Relaxed structures from a DFT study of Cd on Al's site at the intrinsic stacking fault on (111) in AlN (F-43m)

They can include metastable forms, forms that only their symmetry keeps from distorting, and reference structures, such as a clean host or a free molecule. Many lattices were held, and may come from another functional. Learned potentials proposed many of the starting structures, and made any amorphous part.

A periodic cell with the fault and a point defect at one site (131 Al, 1 Cd and 132 N atoms, charge -1), relaxed in r2SCAN:
264
Lattice="9.2651 -5.3492 0 0 10.6984 0 0 0 27.6933" pbc="T T T"
Al 4.634 -2.676 0.014
Al 7.721 -2.675 0.014
Al 0.002 0 0.011
Al 3.089 -0.001 0.012
Al 6.177 0 0.011
Al 1.545 2.674 0.012
Al 4.634 2.674 0.012
Al 7.723 2.674 0.014
Al 0.001 5.349 0.014
Al 3.09 5.347 0.011
Al 6.178 5.349 0.014
Al 1.545 8.022 0.014
N 7.721 -2.675 1.902
N 0.003 0.001 1.897
N 3.089 0 1.898
N 6.175 0.001 1.897
N 1.545 2.674 1.898
N 4.633 2.674 1.898
N 7.723 2.674 1.902
N 0 5.349 1.902
N 3.089 5.346 1.897
N 6.178 5.349 1.902
N 1.545 8.022 1.902
N 4.634 8.022 1.902
Al 6.177 -3.567 2.541
Al 1.545 -0.892 2.534
Al 4.633 -0.891 2.534
Al 7.718 -0.89 2.533
Al 0.001 1.782 2.534
Al 3.089 1.783 2.534
Al 6.177 1.783 2.534
Al 1.545 4.457 2.534
Al 4.633 4.457 2.534
Al 7.726 4.459 2.533
Al 0.001 7.132 2.541
Al 3.089 7.127 2.533
N 6.177 -3.566 4.429
N 1.546 -0.892 4.417
N 4.631 -0.892 4.417
N 7.711 -0.886 4.416
N 0.001 1.784 4.418
N 3.089 1.783 4.418
N 6.176 1.784 4.418
N 1.544 4.456 4.418
N 4.634 4.456 4.418
N 7.731 4.463 4.416
N 0 7.132 4.429
N 3.089 7.12 4.416
Al 9.256 -1.778 5.045
Al 6.187 3.572 5.045
Al 3.089 8.904 5.045
Al 7.726 -4.455 5.064
Al 6.172 -1.781 5.064
Al 1.546 0.892 5.058
Al 4.632 0.892 5.059
Al 7.716 0.894 5.064
Al 3.089 3.565 5.059
Al 1.544 6.235 5.064
Al 4.633 6.235 5.064
Al 0.005 8.918 5.064
N 9.237 -1.767 6.913
N 1.547 0.893 6.941
N 4.629 0.893 6.942
N 3.088 3.563 6.942
N 6.204 3.582 6.913
N 3.088 8.883 6.913
N 7.729 -4.451 6.951
N 6.166 -1.78 6.951
N 7.712 0.899 6.951
N 1.542 6.23 6.951
N 4.634 6.23 6.951
N 0.01 8.919 6.951
Al 7.715 -2.666 7.586
Al 0.01 0.006 7.589
Al 3.088 -0.031 7.563
Al 6.166 0.006 7.589
Al 9.254 0 7.586
Al 1.517 2.69 7.563
Al 4.659 2.69 7.563
Al 7.726 2.684 7.586
Al 3.088 5.338 7.589
Al 6.187 5.349 7.586
Al 1.549 8.014 7.586
Al 4.627 8.014 7.586
N 3.088 -0.251 9.387
N 1.327 2.8 9.387
N 4.849 2.8 9.387
N 7.682 -2.663 9.477
N 0.004 0.002 9.481
N 6.172 0.002 9.481
N 9.236 0.027 9.478
N 7.759 2.686 9.477
N 3.088 5.344 9.481
N 6.205 5.376 9.478
N 1.534 7.985 9.477
N 4.641 7.985 9.477
Al 6.176 -3.566 10.109
Al 9.232 -3.553 10.097
Al 4.637 -0.926 10.097
Al 7.714 -0.888 10.104
Cd 3.088 1.783 10.124
Al 6.208 1.796 10.097
Al 1.516 4.479 10.097
Al 4.659 4.479 10.097
Al 7.727 4.461 10.104
Al -0.001 7.132 10.109
Al 3.088 7.125 10.104
Al 1.539 9.773 10.096
N 6.176 -3.566 12.01
N 9.259 -3.57 12.006
N 4.638 -0.894 12.007
N 7.724 -0.893 12.008
N 6.181 1.779 12.007
N 1.544 4.464 12.007
N 4.631 4.464 12.007
N 7.717 4.456 12.008
N 0 7.132 12.01
N 3.088 7.137 12.007
N 1.538 9.805 12.006
N 3.088 1.783 12.309
Al 3.088 -1.775 12.625
Al 6.179 -1.784 12.628
Al 7.722 0.89 12.628
Al 0.006 3.562 12.625
Al 6.169 3.562 12.625
Al 9.262 3.565 12.627
Al 1.544 6.243 12.628
Al 4.632 6.243 12.628
Al 7.718 6.24 12.628
Al 1.53 0.884 12.665
Al 4.646 0.884 12.666
Al 3.088 3.582 12.666
N 3.088 -1.781 14.52
N 6.18 -1.787 14.52
N 7.726 0.89 14.52
N 0.001 3.565 14.52
N 6.175 3.565 14.52
N 9.261 3.563 14.519
N 1.542 6.246 14.52
N 4.633 6.246 14.52
N 7.715 6.239 14.519
N 1.514 0.874 14.558
N 4.662 0.874 14.559
N 3.088 3.601 14.559
Al 6.176 -3.566 15.127
Al 9.256 -3.567 15.138
Al 4.637 -0.899 15.138
Al 7.721 -0.892 15.126
Al 3.088 1.783 15.083
Al 6.185 1.783 15.138
Al 1.54 4.465 15.138
Al 4.636 4.466 15.138
Al 7.719 4.457 15.126
Al 0 7.133 15.127
Al 3.088 7.134 15.126
Al 1.539 9.799 15.138
N 6.176 -3.566 17.018
N 9.258 -3.562 17.026
N 4.632 -0.899 17.026
N 7.719 -0.89 17.017
N 3.088 1.783 16.999
N 6.183 1.787 17.026
N 1.537 4.461 17.026
N 4.639 4.461 17.026
N 7.722 4.459 17.018
N 0 7.132 17.018
N 3.088 7.13 17.017
N 1.544 9.799 17.026
Al 7.719 -4.458 17.628
Al 6.177 -1.784 17.628
Al 9.262 -1.781 17.63
Al 1.547 0.893 17.614
Al 4.629 0.893 17.614
Al 7.722 0.892 17.628
Al 3.088 3.562 17.614
Al 6.18 3.568 17.63
Al 1.543 6.242 17.628
Al 4.633 6.241 17.628
Al -0.001 8.914 17.628
Al 3.088 8.911 17.63
N 6.178 -1.784 19.526
N 9.264 -1.782 19.528
N 1.545 0.891 19.518
N 4.632 0.891 19.518
N 7.722 0.891 19.526
N 3.088 3.565 19.518
N 6.178 3.566 19.528
N 1.544 6.241 19.526
N 4.633 6.241 19.526
N 7.72 6.24 19.526
N -0.001 8.914 19.526
N 3.089 8.913 19.528
Al 4.633 -2.675 20.147
Al 7.721 -2.675 20.147
Al 0.002 0 20.143
Al 3.088 0 20.141
Al 6.175 0.001 20.143
Al 1.545 2.674 20.141
Al 4.632 2.674 20.141
Al 7.721 2.674 20.147
Al 0 5.349 20.147
Al 3.089 5.347 20.143
Al 6.177 5.349 20.147
Al 1.544 8.023 20.147
N 4.633 -2.676 22.043
N 7.721 -2.675 22.043
N 0.001 0 22.04
N 3.089 -0.001 22.039
N 6.176 0 22.04
N 1.545 2.674 22.039
N 4.633 2.674 22.038
N 7.722 2.674 22.043
N 0 5.349 22.043
N 3.089 5.348 22.04
N 6.177 5.349 22.043
N 1.545 8.023 22.043
Al 6.177 -3.567 22.667
Al 1.545 -0.892 22.664
Al 4.633 -0.892 22.665
Al 7.72 -0.891 22.666
Al 0.001 1.783 22.664
Al 3.089 1.782 22.662
Al 6.177 1.783 22.665
Al 1.545 4.457 22.665
Al 4.633 4.456 22.664
Al 7.722 4.458 22.666
Al 0.001 7.132 22.667
Al 3.089 7.13 22.666
N 6.178 -3.567 24.56
N 1.545 -0.892 24.558
N 4.633 -0.892 24.558
N 7.721 -0.892 24.559
N 0.001 1.783 24.558
N 3.089 1.782 24.556
N 6.177 1.783 24.558
N 1.545 4.457 24.558
N 4.634 4.456 24.558
N 7.722 4.457 24.559
N 0.001 7.131 24.56
N 3.089 7.131 24.559
Al 7.722 -4.458 25.186
Al 3.089 -1.784 25.186
Al 6.177 -1.784 25.187
Al 1.545 0.891 25.184
Al 4.633 0.891 25.184
Al 7.721 0.892 25.187
Al 0 3.566 25.186
Al 3.089 3.565 25.185
Al 6.178 3.566 25.186
Al 1.545 6.24 25.187
Al 4.634 6.239 25.187
Al 0.001 8.915 25.186
N 7.722 -4.458 27.076
N 3.089 -1.785 27.076
N 6.177 -1.784 27.076
N 1.546 0.891 27.074
N 4.633 0.891 27.074
N 7.722 0.891 27.076
N 0 3.566 27.076
N 3.089 3.565 27.074
N 6.178 3.566 27.076
N 1.545 6.24 27.076
N 4.634 6.24 27.076
N 0.002 8.914 27.076

A periodic cell with the fault and a point defect at one site (131 Al, 1 Cd and 132 N atoms, charge -1), relaxed in r2SCAN:
264
Lattice="9.2651 -5.3492 0 0 10.6984 0 0 0 27.6933" pbc="T T T"
Al 7.716 -2.666 0.02
Al 0.011 0.006 0.023
Al 6.167 0.006 0.023
Al 9.255 0 0.02
Al 7.727 2.684 0.02
Al 3.089 5.337 0.023
Al 6.188 5.349 0.02
Al 1.55 8.014 0.02
Al 4.628 8.014 0.02
N 3.089 -0.254 1.818
N 1.325 2.801 1.818
N 4.852 2.801 1.818
N 7.683 -2.664 1.912
N 0.004 0.002 1.915
N 6.173 0.002 1.915
N 9.237 0.027 1.912
N 7.759 2.685 1.912
N 3.089 5.344 1.915
N 6.206 5.376 1.911
N 1.535 7.985 1.912
N 4.642 7.985 1.912
Al 6.177 -3.567 2.544
Al 9.233 -3.554 2.531
Al 4.637 -0.926 2.531
Al 7.715 -0.888 2.537
Cd 3.088 1.783 2.548
Al 6.208 1.796 2.531
Al 1.518 4.478 2.531
Al 4.66 4.478 2.531
Al 7.727 4.461 2.537
Al 0 7.132 2.544
Al 3.088 7.125 2.537
Al 1.54 9.773 2.531
N 6.177 -3.567 4.447
N 9.261 -3.572 4.442
N 4.64 -0.893 4.442
N 7.726 -0.895 4.44
N 6.181 1.777 4.442
N 1.547 4.464 4.442
N 4.63 4.464 4.442
N 7.716 4.454 4.441
N 0 7.132 4.447
N 3.088 7.137 4.44
N 1.537 9.805 4.442
N 3.088 1.783 4.724
Al 3.088 -1.774 5.056
Al 6.181 -1.783 5.062
Al 1.535 0.886 5.102
Al 4.641 0.886 5.103
Al 7.722 0.888 5.062
Al 0.008 3.561 5.056
Al 3.088 3.576 5.102
Al 6.169 3.561 5.056
Al 9.261 3.566 5.062
Al 1.546 6.243 5.062
Al 4.63 6.243 5.062
Al 7.719 6.237 5.062
N 3.088 -1.778 6.962
N 6.184 -1.785 6.966
N 1.521 0.878 7.011
N 4.656 0.878 7.011
N 7.726 0.886 6.966
N 0.005 3.563 6.962
N 3.088 3.593 7.011
N 6.171 3.563 6.962
N 9.258 3.564 6.966
N 1.546 6.248 6.966
N 4.63 6.248 6.966
N 7.715 6.235 6.966
Al 4.634 -2.668 7.58
Al 7.726 -2.679 7.58
Al 3.088 0.004 7.592
Al 6.19 -0.008 7.601
Al 1.548 2.672 7.592
Al 4.628 2.672 7.592
Al 7.715 2.67 7.58
Al 0.006 5.346 7.58
Al 6.17 5.346 7.58
Al 9.252 5.341 7.601
Al 3.088 5.364 7.601
Al 1.543 8.03 7.58
N 4.633 -2.671 9.483
N 7.724 -2.677 9.483
N 3.088 -0.001 9.497
N 6.186 -0.006 9.499
N 1.543 2.675 9.496
N 4.633 2.675 9.496
N 7.718 2.672 9.483
N 0.003 5.348 9.483
N 6.173 5.348 9.483
N 9.256 5.343 9.499
N 3.088 5.36 9.499
N 1.543 8.027 9.483
Al 6.177 -3.567 10.1
Al 1.542 -0.89 10.108
Al 4.634 -0.89 10.108
Al 7.728 -0.896 10.108
Al 0 1.78 10.108
Al 3.088 1.783 10.11
Al 6.176 1.78 10.108
Al 1.546 4.458 10.108
Al 4.63 4.458 10.108
Al 7.714 4.453 10.108
Al 0 7.132 10.1
Al 3.088 7.14 10.108
N 6.177 -3.566 12
N 4.634 -0.892 12.006
N 7.724 -0.894 12.006
N -0.001 1.782 12.006
N 3.088 1.783 12.009
N 6.177 1.782 12.006
N 1.544 4.458 12.006
N 4.632 4.458 12.006
N 7.717 4.455 12.005
N 0 7.132 12
N 3.088 7.136 12.005
N 1.543 9.806 12.006
Al 3.088 -1.781 12.626
Al 6.178 -1.784 12.624
Al 1.544 0.891 12.626
Al 4.633 0.891 12.626
Al 7.722 0.89 12.624
Al 0.002 3.565 12.626
Al 3.088 3.566 12.626
Al 6.175 3.565 12.626
Al 9.264 3.565 12.624
Al 1.544 6.242 12.624
Al 4.632 6.242 12.624
Al 7.719 6.239 12.624
N 7.72 -4.458 14.509
N 3.088 -1.783 14.51
N 6.177 -1.784 14.509
N 1.544 0.891 14.51
N 4.633 0.891 14.511
N 7.722 0.891 14.509
N 0.001 3.566 14.511
N 3.088 3.566 14.51
N 6.176 3.566 14.51
N 1.544 6.241 14.509
N 4.633 6.241 14.509
N -0.001 8.915 14.509
Al 6.177 -3.566 15.123
Al 1.544 -0.892 15.123
Al 4.633 -0.892 15.123
Al 7.721 -0.892 15.123
Al 0 1.782 15.123
Al 3.088 1.783 15.123
Al 6.177 1.783 15.123
Al 1.544 4.458 15.123
Al 4.633 4.458 15.123
Al 7.721 4.457 15.123
Al 0 7.132 15.123
Al 3.088 7.133 15.123
N 6.177 -3.566 17.006
N 1.544 -0.892 17.006
N 4.633 -0.892 17.006
N 7.721 -0.892 17.006
N 0 1.783 17.006
N 3.088 1.783 17.005
N 6.177 1.783 17.006
N 1.544 4.458 17.006
N 4.633 4.458 17.006
N 7.721 4.458 17.006
N 0 7.132 17.006
N 3.089 7.132 17.006
Al 7.721 -4.458 17.623
Al 3.088 -1.784 17.623
Al 6.177 -1.783 17.623
Al 1.544 0.891 17.622
Al 4.632 0.891 17.622
Al 7.721 0.891 17.623
Al 0 3.566 17.623
Al 3.089 3.566 17.622
Al 6.177 3.566 17.623
Al 1.544 6.241 17.623
Al 4.633 6.241 17.623
Al 0 8.915 17.623
N 7.721 -4.458 19.512
N 3.089 -1.784 19.512
N 6.177 -1.783 19.512
N 1.545 0.892 19.51
N 4.632 0.892 19.51
N 7.721 0.892 19.512
N 0 3.566 19.513
N 3.089 3.566 19.51
N 6.178 3.566 19.512
N 1.544 6.24 19.512
N 4.633 6.24 19.512
N 0.001 8.915 19.512
Al 4.633 -2.675 20.143
Al 7.721 -2.675 20.144
Al 0.001 0 20.141
Al 3.089 0 20.141
Al 6.176 0 20.14
Al 1.545 2.674 20.141
Al 4.633 2.674 20.141
Al 7.722 2.674 20.143
Al 0 5.35 20.144
Al 3.089 5.348 20.14
Al 6.178 5.349 20.143
Al 1.544 8.023 20.143
N 4.633 -2.676 22.03
N 7.72 -2.674 22.03
N 0.003 0.001 22.025
N 3.089 0 22.027
N 6.175 0.001 22.025
N 1.545 2.674 22.027
N 4.633 2.674 22.027
N 7.723 2.675 22.03
N 0 5.35 22.03
N 3.089 5.347 22.025
N 6.178 5.35 22.03
N 1.545 8.022 22.03
Al 6.177 -3.566 22.669
Al 1.545 -0.891 22.662
Al 4.633 -0.891 22.662
Al 7.717 -0.889 22.661
Al 0.001 1.783 22.662
Al 3.089 1.783 22.662
Al 6.177 1.783 22.662
Al 1.545 4.457 22.662
Al 4.633 4.457 22.662
Al 7.726 4.46 22.661
Al 0.001 7.132 22.669
Al 3.089 7.127 22.661
N 1.547 -0.892 24.545
N 4.631 -0.892 24.545
N 7.711 -0.886 24.543
N 0.002 1.784 24.545
N 3.089 1.783 24.546
N 6.177 1.784 24.545
N 1.544 4.456 24.545
N 4.634 4.456 24.545
N 7.732 4.463 24.543
N 3.089 7.12 24.543
N 6.178 -3.566 24.557
N 0.001 7.132 24.557
Al 7.726 -4.455 25.191
Al 6.173 -1.781 25.192
Al 9.256 -1.777 25.172
Al 1.546 0.892 25.186
Al 4.632 0.892 25.186
Al 7.717 0.894 25.192
Al 3.089 3.565 25.186
Al 6.188 3.572 25.172
Al 1.545 6.235 25.191
Al 4.633 6.235 25.191
Al 0.005 8.918 25.192
Al 3.089 8.903 25.172
N 9.237 -1.767 27.039
N 6.206 3.582 27.039
N 3.089 8.882 27.039
N 7.73 -4.45 27.078
N 6.167 -1.78 27.078
N 1.548 0.893 27.068
N 4.63 0.893 27.068
N 7.713 0.899 27.078
N 3.089 3.562 27.068
N 1.543 6.229 27.078
N 4.635 6.229 27.078
N 0.011 8.919 27.078
Al 3.089 -0.033 27.689
Al 1.517 2.69 27.689
Al 4.661 2.69 27.689

A periodic cell with the fault and a point defect at one site (131 Al, 1 Cd and 132 N atoms, charge -1), relaxed in r2SCAN:
264
Lattice="9.2651 -5.3492 0 0 10.6984 0 0 0 27.6933" pbc="T T T"
Al 4.627 -2.671 0.015
Al 7.694 -2.653 0.009
Cd 0 0 0.024
Al 3.12 0.013 0.009
Al 6.177 0 0.022
Al 7.717 2.641 0.008
Al 1.572 2.695 0.008
Al 4.639 2.679 0.015
Al 0 5.342 0.015
Al 3.088 5.349 0.022
Al 6.145 5.362 0.009
Al 1.549 7.99 0.009
N 4.637 -2.677 1.919
N 7.723 -2.668 1.919
N 3.094 -0.005 1.919
N 6.177 0 1.925
N 1.543 2.681 1.919
N 4.629 2.672 1.919
N 7.715 2.673 1.919
N 3.089 5.349 1.924
N 6.172 5.344 1.919
N 0 5.354 1.918
N 1.551 8.022 1.919
N 0 0 2.199
Al 6.185 -3.571 2.534
Al 4.635 -0.895 2.541
Al 7.723 -0.889 2.541
Al 3.081 1.779 2.534
Al 6.174 1.783 2.54
Al 1.543 4.461 2.54
Al 4.632 4.454 2.541
Al 0 7.141 2.534
Al 3.092 7.132 2.54
Al 1.554 -0.897 2.577
Al 0.001 1.793 2.577
Al 7.712 4.452 2.577
N 6.182 -3.569 4.44
N 4.638 -0.897 4.444
N 7.723 -0.885 4.444
N 3.084 1.78 4.44
N 6.17 1.781 4.444
N 1.543 4.465 4.444
N 4.628 4.453 4.444
N 0.001 7.137 4.44
N 3.096 7.13 4.444
N 1.568 -0.905 4.486
N 0 1.81 4.485
N 7.698 4.444 4.486
Al 7.726 -4.46 5.068
Al 3.101 -1.79 5.076
Al 6.183 -1.786 5.058
Al 1.541 0.889 5.067
Al 4.628 0.887 5.058
Al 7.72 0.898 5.058
Al 0.001 3.58 5.076
Al 3.083 3.564 5.058
Al 6.165 3.559 5.076
Al 1.546 6.247 5.058
Al 4.638 6.236 5.058
Al 0.001 8.92 5.068
N 7.721 -4.457 6.972
N 3.098 -1.788 6.975
N 6.181 -1.784 6.961
N 1.545 0.892 6.972
N 4.63 0.889 6.961
N 7.721 0.895 6.961
N 0.001 3.576 6.975
N 3.085 3.565 6.961
N 6.169 3.561 6.975
N 1.545 6.244 6.961
N 4.636 6.238 6.961
N 0.001 8.915 6.972
Al 4.64 -2.678 7.584
Al 7.724 -2.674 7.584
Al 0.001 0 7.586
Al 3.088 -0.003 7.584
Al 6.177 0 7.577
Al 1.542 2.675 7.584
Al 4.627 2.671 7.584
Al 7.72 2.676 7.584
Al 3.089 5.349 7.577
Al 6.178 5.347 7.584
Al 0.001 5.357 7.584
Al 1.547 8.026 7.584
N 4.636 -2.677 9.483
N 7.722 -2.674 9.483
N 0.001 0 9.485
N 3.089 -0.001 9.483
N 6.177 0 9.478
N 1.544 2.675 9.483
N 4.63 2.673 9.483
N 7.721 2.675 9.483
N 3.089 5.349 9.478
N 6.177 5.348 9.483
N 0.001 5.353 9.483
N 1.546 8.024 9.483
Al 6.179 -3.567 10.104
Al 1.545 -0.892 10.104
Al 4.634 -0.892 10.101
Al 7.722 -0.89 10.101
Al 0.001 1.783 10.104
Al 3.087 1.782 10.104
Al 6.176 1.783 10.101
Al 1.545 4.459 10.101
Al 4.632 4.457 10.101
Al 7.721 4.457 10.104
Al 0.001 7.134 10.104
Al 3.09 7.132 10.101
N 6.178 -3.566 11.999
N 1.545 -0.891 12
N 4.634 -0.892 11.997
N 7.722 -0.891 11.997
N 0.001 1.783 12
N 3.089 1.783 11.999
N 6.177 1.783 11.997
N 1.545 4.458 11.997
N 4.633 4.457 11.997
N 7.721 4.458 12
N 0.001 7.133 11.999
N 3.09 7.132 11.997
Al 7.722 -4.458 12.623
Al 3.09 -1.783 12.622
Al 6.178 -1.783 12.622
Al 1.545 0.892 12.623
Al 4.633 0.891 12.622
Al 7.721 0.892 12.622
Al 0.001 3.567 12.622
Al 3.089 3.566 12.622
Al 6.177 3.566 12.622
Al 1.545 6.241 12.622
Al 4.633 6.24 12.622
Al 0.001 8.916 12.623
N 7.721 -4.457 14.505
N 3.089 -1.783 14.505
N 6.177 -1.783 14.505
N 1.545 0.892 14.505
N 4.633 0.892 14.505
N 7.721 0.892 14.505
N 0.001 3.567 14.505
N 3.089 3.566 14.505
N 6.177 3.566 14.505
N 1.545 6.241 14.505
N 4.633 6.241 14.505
N 0.001 8.915 14.505
Al 6.177 -3.566 15.123
Al 1.545 -0.891 15.122
Al 4.633 -0.891 15.123
Al 7.721 -0.891 15.123
Al 0.001 1.783 15.122
Al 3.089 1.783 15.123
Al 6.177 1.783 15.123
Al 1.545 4.458 15.123
Al 4.633 4.458 15.123
Al 7.721 4.458 15.122
Al 0.001 7.132 15.123
Al 3.089 7.132 15.123
N 6.177 -3.566 17.003
N 1.544 -0.891 17.001
N 4.633 -0.891 17.003
N 7.721 -0.891 17.003
N 0.001 1.783 17.001
N 3.089 1.784 17.003
N 6.177 1.783 17.003
N 1.545 4.458 17.003
N 4.633 4.458 17.003
N 7.722 4.458 17.001
N 0.001 7.132 17.003
N 3.089 7.132 17.003
Al 7.722 -4.457 17.623
Al 3.088 -1.783 17.622
Al 6.177 -1.782 17.625
Al 1.545 0.892 17.623
Al 4.634 0.892 17.625
Al 7.721 0.891 17.625
Al 0 3.566 17.622
Al 3.089 3.567 17.625
Al 6.178 3.567 17.622
Al 1.545 6.24 17.625
Al 4.633 6.241 17.625
Al 0.001 8.916 17.623
N 7.721 -4.457 19.508
N 3.087 -1.782 19.506
N 6.176 -1.782 19.512
N 1.545 0.892 19.508
N 4.634 0.892 19.512
N 7.721 0.89 19.512
N 0 3.564 19.506
N 3.09 3.567 19.512
N 6.179 3.567 19.506
N 1.545 6.24 19.511
N 4.632 6.241 19.512
N 0 8.915 19.508
Al 4.629 -2.672 20.142
Al 7.722 -2.674 20.143
Al 0 0 20.142
Al 3.088 0 20.143
Al 6.177 0 20.15
Al 1.544 2.675 20.143
Al 4.637 2.677 20.143
Al 7.721 2.675 20.143
Al 0.001 5.345 20.142
Al 3.089 5.349 20.15
Al 6.178 5.349 20.143
Al 1.545 8.024 20.143
N 4.622 -2.668 22.023
N 7.72 -2.676 22.025
N 0 0 22.025
N 3.088 0.002 22.025
N 6.177 0 22.037
N 1.546 2.674 22.025
N 4.644 2.681 22.023
N 7.723 2.674 22.025
N 0 5.337 22.023
N 3.089 5.349 22.037
N 6.178 5.351 22.025
N 1.543 8.024 22.025
Al 6.167 -3.56 22.651
Al 1.544 -0.891 22.664
Al 4.628 -0.888 22.672
Al 7.721 -0.897 22.672
Al 0 1.782 22.665
Al 3.099 1.789 22.651
Al 6.182 1.786 22.672
Al 1.545 4.452 22.672
Al 4.638 4.461 22.672
Al 7.722 4.458 22.664
Al 0 7.12 22.651
Al 3.084 7.135 22.672
N 6.148 -3.549 24.518
N 1.541 -0.89 24.546
N 0 1.78 24.546
N 3.118 1.8 24.518
N 7.724 4.46 24.546
N 0 7.099 24.518
N 4.624 -0.884 24.558
N 7.719 -0.903 24.558
N 6.188 1.787 24.558
N 1.547 4.447 24.558
N 4.642 4.465 24.558
N 3.078 7.136 24.558
Al 7.693 -4.441 25.166
Al 3.078 -1.777 25.196
Al 6.166 -1.783 25.193
Al 1.572 0.908 25.167
Al 4.638 0.901 25.193
Al 7.727 0.882 25.193
Al 0 3.554 25.196
Al 3.1 3.567 25.193
Al 6.188 3.572 25.196
Al 1.539 6.232 25.193
Al 4.627 6.25 25.193
Al 0 8.884 25.167
N 7.501 -4.331 26.989
N 1.764 1.018 26.989
N 0.001 8.662 26.989
N 3.085 -1.78 27.087
N 6.148 -1.755 27.084
N 4.671 0.903 27.084
N 7.712 0.853 27.084
N 0.001 3.561 27.087
N 3.118 3.594 27.084
N 6.182 3.569 27.087
N 1.554 6.202 27.084
N 4.594 6.252 27.084
